Relaxed structures from a DFT study of an N dangling bond (backed by two Si) near the interface of Si3N4 on Si(001)

They can include metastable forms and reference structures, such as a clean host or a free molecule. Learned potentials proposed many of the starting structures, and made any amorphous part.

A reaction's end (H18N72Si163), relaxed in HSE06:
253
Lattice="11.5491 0 0 0 11.5491 0 0.5542 0.4135 28.1478" pbc="T T T"
N 6.869 3.531 0.036
Si 6.557 8.942 0.029
N 11.413 5.006 0.109
N 6.548 10.629 0.118
H 0.097 5.979 0.263
N 4.044 3.942 0.468
N 4.155 0.22 0.572
Si 9.708 0.451 0.8
Si 9.925 4.548 0.98
Si 9.715 8.471 0.961
Si 2.49 3.46 1.145
Si 5.645 3.8 1.215
Si 2.548 11.519 1.235
Si 2.822 7.723 1.348
Si 5.642 11.407 1.409
Si 5.215 7.831 1.555
Si 9.963 2.363 2.218
Si 2.13 5.658 2.348
Si 9.774 6.388 2.37
Si 5.89 5.806 2.513
Si 9.634 10.202 2.483
Si 5.99 1.913 2.575
Si 2.171 9.641 2.584
Si 2.269 1.804 2.705
Si 5.718 9.677 2.932
Si 8.034 2.158 3.725
Si 0.186 6.053 3.701
Si 0.2 2.147 3.787
Si 7.879 6.05 3.772
Si 0.102 9.882 3.769
Si 3.969 5.771 3.889
Si 7.828 9.848 3.954
Si 4.147 1.929 4.058
Si 3.844 9.738 4.226
Si 0.181 4.108 5.11
Si 7.929 4.077 5.117
Si 0.169 7.924 5.142
Si 0.165 0.223 5.195
Si 7.894 0.27 5.228
Si 7.855 7.886 5.242
Si 4.047 3.927 5.303
Si 3.951 7.699 5.318
Si 4.006 0.124 5.499
Si 9.827 4.058 6.518
Si 9.81 0.179 6.603
Si 2.062 4.031 6.563
Si 6.021 4.032 6.561
Si 2.022 7.847 6.614
Si 5.931 7.839 6.6
Si 9.811 7.859 6.554
Si 2.011 0.203 6.691
Si 6.015 0.187 6.688
Si 9.811 2.151 7.918
Si 9.812 5.949 7.938
Si 5.977 2.149 7.982
Si 2.037 2.155 7.988
Si 2.053 5.932 7.96
Si 5.968 5.932 7.96
Si 2.067 9.768 7.976
Si 5.972 9.755 7.976
Si 9.806 9.768 7.953
Si 4.007 2.156 9.296
Si 7.909 2.152 9.319
Si 7.886 5.949 9.314
Si 11.71 5.933 9.339
Si 4.008 5.957 9.286
Si 7.884 9.739 9.342
Si 4.019 9.774 9.306
Si 11.684 2.152 9.351
Si 11.716 9.745 9.354
Si 4.016 0.186 10.595
Si 7.89 0.184 10.604
Si 11.714 0.176 10.627
Si 3.998 4.072 10.681
Si 7.88 4.068 10.717
Si 11.714 4.062 10.744
Si 4.014 7.846 10.7
Si 7.871 7.819 10.742
Si 11.725 7.818 10.749
Si 5.948 0.223 11.922
Si 2.102 0.205 11.957
Si 5.913 4.086 12.044
Si 9.796 11.673 11.968
Si 2.11 4.08 12.097
Si 9.796 4.074 12.094
Si 2.118 7.831 12.123
Si 5.916 7.828 12.103
Si 9.794 7.785 12.111
Si 5.881 2.126 13.313
Si 9.805 2.061 13.267
Si 2.072 9.857 13.33
Si 5.976 9.871 13.278
Si 2.145 2.103 13.352
Si 9.793 9.76 13.356
Si 2.139 5.931 13.602
Si 5.881 5.913 13.563
Si 9.801 5.919 13.597
Si 7.853 2.023 14.529
Si 11.727 2.025 14.593
Si 4.045 10.021 14.572
Si 7.861 9.741 14.681
Si 11.706 9.78 14.713
Si 4.024 2.191 14.79
Si 7.81 5.847 14.925
Si 11.761 5.926 14.989
Si 4.024 5.921 15.116
Si 7.85 11.725 15.925
Si 4.117 8.219 15.972
Si 11.644 11.727 16.019
Si 4.014 0.279 16.127
Si 7.867 3.74 16.081
Si 11.719 3.791 16.099
Si 7.772 7.871 16.15
Si 11.839 7.982 16.246
Si 3.996 3.801 16.571
H 9.618 9.809 17.125
Si 9.688 0.68 17.281
Si 9.799 3.15 17.284
Si 9.744 8.318 17.306
Si 2.356 8.683 17.396
Si 6.031 11.703 17.389
Si 1.992 11.788 17.399
Si 5.903 8.532 17.464
Si 6.172 3.212 17.648
Si 1.811 3.307 17.733
N 6.082 10.133 18.172
N 2.111 10.248 18.255
N 1.631 1.641 18.477
N 6.28 1.551 18.459
N 2.769 7.434 18.546
N 5.647 7.379 18.737
H 6.374 6.674 18.805
N 9.81 3.992 18.871
N 6.653 4.332 18.944
N 1.341 4.522 18.941
H 11.587 7.193 18.888
H 6.815 10.095 18.888
N 4.021 5.098 19.433
Si 4.175 6.832 19.408
N 11.142 9.885 19.434
Si 9.941 11.15 19.394
Si 1.357 7.335 19.536
Si 9.832 8.713 19.616
Si 8.232 4.065 19.67
Si 11.336 4.242 19.757
Si 1.253 10.149 19.788
Si 0.793 1.365 20.043
N 8.767 10.074 20.121
N 10.684 0.865 20.214
Si 6.421 1.696 20.218
Si 5.375 4.303 20.188
Si 2.475 4.896 20.262
H 10.065 1.643 20.411
N 1.639 8.731 20.547
N 7.83 2.625 20.614
N 5.111 2.708 20.704
N 0.512 2.921 20.655
N 1.746 6.333 20.814
N 1.605 11.535 20.802
H 4.009 10.248 20.883
N 9.308 7.763 20.988
H 6.143 8.676 21.04
N 8.401 5.05 21.082
N 4.156 7.169 21.182
N 10.955 5.06 21.267
N 6.001 0.571 21.507
Si 2.58 7.721 21.528
H 6.528 5.788 21.601
Si 8.365 9.22 21.598
N 5.786 5.106 21.661
Si 9.604 6.15 21.684
N 6.639 9.235 21.731
N 3.097 4.377 21.809
N 4.002 10.406 21.89
Si 11.255 3.483 22.041
Si 8.313 3.59 21.991
Si 4.893 1.797 22.159
Si 4.288 5.702 22.207
Si 2.662 11.478 22.228
Si 5.714 10.582 22.292
N 3.179 1.579 22.36
N 9.792 2.768 22.373
H 11.602 8.738 22.476
Si 2.512 3.11 22.831
H 11.024 11.575 22.808
N 11.313 7.955 23.049
N 2.414 8.079 23.114
N 0.829 3.047 23.214
N 8.98 9.542 23.228
N 9.286 6.419 23.416
N 8.01 3.807 23.701
N 5.446 2.028 23.818
Si 9.823 8.084 23.824
N 2.097 10.845 23.799
N 10.893 11.532 23.816
N 8.23 0.944 23.866
Si 9.118 2.412 23.899
N 4.225 5.942 23.913
Si 1.112 7.427 23.937
N 6.065 10.82 24.003
N 1.37 5.788 24.105
H 4.429 7.928 24.248
Si 9.233 11.079 24.182
Si 2.667 9.256 24.309
Si 6.595 0.878 24.447
N 3.086 3.522 24.373
H 0.613 5.274 24.544
Si 8.398 5.323 24.477
Si 2.838 5.196 24.749
N 4.3 8.832 24.69
Si 11.998 2.749 24.838
Si 0.803 11.545 24.772
N 7.046 6.287 24.892
Si 5.495 5.634 25.018
N 10.291 2.522 25.064
Si 4.469 2.786 25.069
N 1.405 8.444 25.319
Si 5.563 9.769 25.285
N 1.301 1.487 25.533
N 10.1 8.402 25.547
N 5.234 4.134 25.789
N 11.955 4.084 25.906
N 8.807 10.832 25.855
N 9.121 4.886 26.011
N 11.892 10.721 26.144
N 6.579 1.002 26.189
Si 10.314 3.725 26.25
N 3.93 1.72 26.313
N 6.985 8.832 26.281
Si 11.661 9.046 26.253
Si 6.772 7.066 26.443
Si 8.821 9.221 26.351
N 2.82 5.331 26.49
N 4.76 10.57 26.526
N 5.196 6.511 26.565
Si 2.314 1.712 26.941
Si 5.043 0.625 27.001
H 4.04 10.032 26.985
Si 8.001 11.93 27.033
Si 4.445 5.056 27.071
Si 1.426 4.565 27.165
H 10.254 3.243 27.631
Si 8.587 5.081 27.679
N 7.791 6.58 27.693
Si 11.996 11.077 27.823
N 9.031 1.316 27.906
N 2.073 3.176 27.94
N 11.597 9.255 28.018
N 2.034 11.883 27.998
H 7.76 2.977 28.129
H 8.386 7.312 28.069
H 2.996 8.321 28.067
N 8.84 8.995 28.059

A reaction's end (H18N72Si163), relaxed in HSE06:
253
Lattice="11.5491 0 0 0 11.5491 0 0.5542 0.4135 28.1478" pbc="T T T"
N 6.896 3.567 0.04
N 11.441 4.974 0.139
N 6.584 10.627 0.102
H 0.106 5.957 0.251
H 5.353 8.12 0.273
N 4.19 0.2 0.547
N 4.048 3.936 0.467
Si 9.74 0.417 0.812
Si 9.773 8.444 0.916
Si 9.935 4.547 0.997
Si 2.501 3.42 1.137
Si 5.649 3.773 1.195
Si 2.578 11.482 1.207
Si 2.697 7.656 1.446
Si 5.689 11.421 1.391
Si 5.028 7.734 1.885
Si 9.984 2.344 2.211
Si 2.083 5.575 2.393
Si 9.814 6.385 2.385
Si 5.926 5.721 2.548
Si 9.669 10.158 2.468
Si 6.018 1.907 2.578
Si 2.152 9.64 2.601
Si 2.288 1.763 2.696
Si 5.761 9.693 2.915
Si 8.064 2.139 3.727
Si 0.217 2.125 3.788
Si 0.171 6 3.751
Si 7.923 6.027 3.785
Si 0.101 9.88 3.791
Si 3.952 5.751 3.903
Si 7.87 9.818 3.943
Si 4.163 1.918 4.05
Si 3.865 9.74 4.211
Si 0.191 4.067 5.142
Si 7.949 4.054 5.126
Si 0.182 7.907 5.147
Si 0.175 0.213 5.21
Si 7.909 0.244 5.22
Si 7.866 7.867 5.246
Si 4.07 3.906 5.32
Si 3.957 7.702 5.318
Si 4.023 0.118 5.501
Si 9.836 4.03 6.539
Si 9.817 0.167 6.61
Si 2.079 4.013 6.577
Si 6.043 4.014 6.572
Si 2.03 7.84 6.619
Si 5.941 7.825 6.598
Si 9.823 7.844 6.558
Si 2.027 0.194 6.695
Si 6.032 0.173 6.686
Si 9.813 2.13 7.935
Si 9.821 5.935 7.941
Si 2.054 2.14 8
Si 5.989 2.131 7.988
Si 2.066 5.923 7.962
Si 5.976 5.921 7.962
Si 5.979 9.743 7.975
Si 2.078 9.76 7.98
Si 9.813 9.755 7.955
Si 4.021 2.144 9.304
Si 7.914 2.139 9.332
Si 4.017 5.949 9.289
Si 7.894 5.941 9.315
Si 11.72 5.925 9.339
Si 7.89 9.729 9.343
Si 4.028 9.766 9.31
Si 11.694 2.141 9.356
Si 11.723 9.738 9.354
Si 4.023 0.176 10.601
Si 7.892 0.172 10.609
Si 11.72 0.167 10.63
Si 4.005 4.065 10.684
Si 7.883 4.062 10.72
Si 11.72 4.056 10.744
Si 4.02 7.839 10.701
Si 7.875 7.811 10.743
Si 11.732 7.811 10.748
Si 5.953 0.217 11.928
Si 2.107 0.2 11.959
Si 5.918 4.084 12.047
Si 9.801 11.667 11.969
Si 2.115 4.077 12.098
Si 9.801 4.072 12.092
Si 2.123 7.827 12.123
Si 5.92 7.824 12.104
Si 9.8 7.781 12.108
Si 5.883 2.124 13.313
Si 9.807 2.058 13.264
Si 2.073 9.852 13.331
Si 5.978 9.866 13.28
Si 2.146 2.1 13.352
Si 9.795 9.756 13.355
Si 2.141 5.929 13.602
Si 5.882 5.911 13.564
Si 9.803 5.918 13.595
Si 7.855 2.026 14.526
Si 11.726 2.026 14.591
Si 4.046 10.022 14.57
Si 7.862 9.739 14.68
Si 11.706 9.78 14.712
Si 4.025 2.194 14.789
Si 7.812 5.85 14.922
Si 11.762 5.927 14.987
Si 4.024 5.923 15.115
Si 7.85 11.727 15.918
Si 4.115 8.222 15.971
Si 11.639 11.729 16.015
Si 4.011 0.282 16.124
Si 7.869 3.746 16.075
Si 11.715 3.793 16.094
Si 7.769 7.872 16.149
Si 11.834 7.984 16.244
Si 3.994 3.808 16.568
H 9.614 9.812 17.118
Si 9.682 0.685 17.277
Si 9.796 3.156 17.284
Si 9.739 8.322 17.305
Si 2.351 8.689 17.389
Si 6.029 11.712 17.38
Si 1.987 11.794 17.393
Si 5.899 8.54 17.462
Si 6.171 3.228 17.638
Si 1.805 3.31 17.728
N 6.081 10.143 18.167
N 2.103 10.253 18.248
N 6.28 1.567 18.44
N 1.624 1.647 18.47
N 2.764 7.437 18.534
N 5.64 7.39 18.737
H 6.375 6.696 18.821
N 9.807 4.001 18.869
N 6.653 4.346 18.937
N 1.336 4.523 18.935
H 11.577 7.186 18.868
H 6.813 10.105 18.884
N 4.015 5.107 19.426
Si 4.167 6.84 19.403
N 11.127 9.893 19.426
Si 9.929 11.159 19.391
Si 1.347 7.332 19.517
Si 9.817 8.722 19.614
Si 8.229 4.079 19.67
Si 11.331 4.25 19.758
Si 1.238 10.154 19.778
Si 0.781 1.373 20.035
N 8.755 10.085 20.119
N 10.672 0.878 20.203
Si 6.413 1.717 20.195
Si 5.372 4.319 20.178
Si 2.47 4.896 20.255
H 10.053 1.654 20.406
N 1.622 8.731 20.526
N 7.823 2.637 20.608
N 5.099 2.725 20.681
N 0.509 2.929 20.655
N 1.734 6.333 20.797
H 3.973 10.265 20.845
N 1.589 11.542 20.79
N 9.289 7.77 20.981
N 8.397 5.057 21.086
H 6.123 8.668 21.054
N 4.142 7.175 21.176
N 10.948 5.065 21.269
N 5.987 0.59 21.469
Si 2.561 7.721 21.509
H 6.524 5.791 21.61
Si 8.352 9.228 21.597
N 5.775 5.115 21.657
Si 9.598 6.163 21.691
N 6.622 9.253 21.721
N 3.086 4.382 21.808
N 3.981 10.421 21.852
Si 11.249 3.488 22.041
Si 8.311 3.595 21.99
Si 4.883 1.815 22.134
Si 4.275 5.707 22.204
Si 5.69 10.61 22.239
Si 2.645 11.489 22.211
N 3.172 1.587 22.351
N 9.788 2.766 22.368
H 11.578 8.722 22.459
Si 2.498 3.114 22.832
H 10.994 11.582 22.814
N 11.284 7.938 23.028
N 2.38 8.074 23.09
N 0.817 3.047 23.219
N 8.961 9.543 23.226
N 9.27 6.425 23.419
N 8.012 3.804 23.703
N 5.453 2.061 23.786
Si 9.809 8.093 23.839
N 2.074 10.854 23.78
N 10.871 11.531 23.822
N 8.234 0.937 23.855
Si 9.118 2.407 23.895
N 4.21 5.943 23.913
Si 1.085 7.417 23.92
N 6.013 10.88 23.952
N 1.355 5.78 24.105
H 4.377 7.935 24.227
Si 9.217 11.06 24.197
Si 2.62 9.259 24.276
Si 6.603 0.919 24.43
N 3.075 3.517 24.378
Si 8.397 5.322 24.48
H 0.601 5.271 24.555
N 4.263 8.868 24.615
Si 11.983 2.748 24.845
Si 2.824 5.195 24.751
Si 0.78 11.541 24.769
N 7.032 6.261 24.891
Si 4.466 2.774 25.05
Si 5.48 5.621 25.017
N 10.275 2.536 25.073
Si 5.552 9.768 25.156
N 1.391 8.442 25.291
N 1.29 1.481 25.526
N 10.103 8.425 25.54
N 5.209 4.121 25.796
N 11.948 4.079 25.917
N 8.782 10.816 25.868
N 9.124 4.923 26.023
N 11.882 10.717 26.144
N 6.624 1.083 26.172
N 3.938 1.616 26.24
N 6.966 8.806 26.163
Si 10.299 3.741 26.262
Si 11.668 9.037 26.256
Si 6.768 7.047 26.437
N 2.808 5.337 26.492
Si 8.853 9.214 26.465
N 5.179 6.511 26.553
N 5.063 10.45 26.64
Si 2.327 1.674 26.915
Si 8.041 0.405 27.02
Si 5.099 0.609 26.971
Si 4.432 5.059 27.07
Si 1.432 4.544 27.167
H 10.232 3.254 27.64
Si 6.316 9.741 27.565
Si 8.591 5.163 27.695
N 7.749 6.635 27.729
Si 12.037 11.038 27.827
N 9.053 1.315 27.936
N 2.115 3.148 27.908
N 11.722 9.23 28.032
N 2.062 11.863 27.982
H 7.81 3.022 28.122
H 8.284 7.476 28.08
H 3.097 8.259 28.128
N 8.963 8.907 28.08
